Relaxed surfaces of AlTa3N4 (Pm-3m)

Miller indices refer to the conventional cell with roughly a = 4.4 Å. A slab's termination, or an adsorbate's site, needn't be the most stable one. Unless it was free, the lattice is the bulk crystal's, which may come from another functional.

A (110) slab (4 Al, 16 N and 12 Ta atoms), relaxed in r2SCAN with the first 12 atoms held:
32
Lattice="4.3564 0 0 0 6.1609 0 0 0 27.2217" pbc="T T F"
Al 0 0 12.071
N 2.178 0 12.071
Ta 0 3.08 12.071
N 2.178 3.08 12.071
N 0 1.54 13.611
Ta 2.178 1.54 13.611
N 0 4.621 13.611
Ta 2.178 4.621 13.611
Ta 0 0 15.151
N 2.178 0 15.151
Al 0 3.08 15.151
N 2.178 3.08 15.151
Al 0 2.566 7.464
N 0 4.486 7.593
Ta 2.178 4.522 7.806
N 2.178 0.106 8.955
N 2.178 3.011 8.994
Ta 0 6.057 8.978
Ta 2.178 1.67 10.38
Ta 2.178 4.593 10.473
N 0 1.392 10.72
N 0 4.79 10.734
N 0 1.71 16.488
N 0 4.472 16.502
Ta 2.178 1.513 16.749
Ta 2.178 4.75 16.842
Ta 0 2.977 18.244
N 2.178 6.092 18.228
N 2.178 3.187 18.267
Ta 2.178 1.441 19.415
N 0 1.405 19.629
Al 0 5.647 19.758

A (110) slab (4 Al, 16 N and 12 Ta atoms), relaxed in r2SCAN with the first 16 atoms held:
32
Lattice="4.3564 0 0 0 6.1609 0 0 0 25.6815" pbc="T T F"
Ta 0 0 10.53
N 2.178 0 10.53
Al 0 3.08 10.53
N 2.178 3.08 10.53
N 0 1.54 12.071
Ta 2.178 1.54 12.071
N 0 4.621 12.071
Ta 2.178 4.621 12.071
Al 0 0 13.611
N 2.178 0 13.611
Ta 0 3.08 13.611
N 2.178 3.08 13.611
N 0 1.54 15.151
Ta 2.178 1.54 15.151
N 0 4.621 15.151
Ta 2.178 4.621 15.151
Al 0 0 6.716
N 2.178 3.08 7.375
N 2.178 0 7.576
Ta 0 3.08 7.552
Ta 2.178 1.511 8.799
Ta 2.178 4.65 8.799
N 0 1.708 9.211
N 0 4.453 9.211
N 2.178 0 16.642
N 2.178 3.08 16.7
Ta 0 0 16.925
Al 0 3.08 16.928
Ta 2.178 1.469 18.128
N 0 1.643 18.144
N 0 4.518 18.144
Ta 2.178 4.692 18.128

A (111) slab (5 Al, 20 N and 15 Ta atoms), relaxed in r2SCAN with the first 16 atoms held:
40
Lattice="6.1609 0 0 3.0804 5.3355 0 0 0 26.2182" pbc="T T F"
N 0 0 11.223
N 3.08 0 11.223
N 1.54 2.668 11.223
N 4.621 2.668 11.223
Al 3.08 1.778 12.48
Ta 6.161 1.778 12.48
Ta 4.621 4.446 12.48
Ta 7.701 4.446 12.48
N 1.54 0.889 13.738
N 4.621 0.889 13.738
N 3.08 3.557 13.738
N 6.161 3.557 13.738
Al 0 0 14.995
Ta 3.08 0 14.995
Ta 1.54 2.668 14.995
Ta 4.621 2.668 14.995
Al 0 0 6.883
Ta 4.647 2.683 7.543
Ta 7.675 2.683 7.543
Ta 6.161 5.305 7.543
N 3.08 1.778 8.758
N 6.161 2.087 8.925
N 4.888 4.292 8.925
N 7.434 4.292 8.925
Ta 1.426 0.823 9.777
Ta 4.735 0.823 9.777
Ta 3.08 3.689 9.777
Al 6.161 3.557 10.116
N 6.161 1.617 16.061
N 4.481 4.527 16.061
N 7.841 4.527 16.061
N 3.08 1.778 16.266
Ta 1.555 0.898 17.571
Ta 4.606 0.898 17.571
Ta 3.08 3.54 17.571
N 0 0 18.489
N 4.623 2.669 18.505
N 7.698 2.669 18.505
N 6.161 5.332 18.505
Al 6.161 3.557 18.742
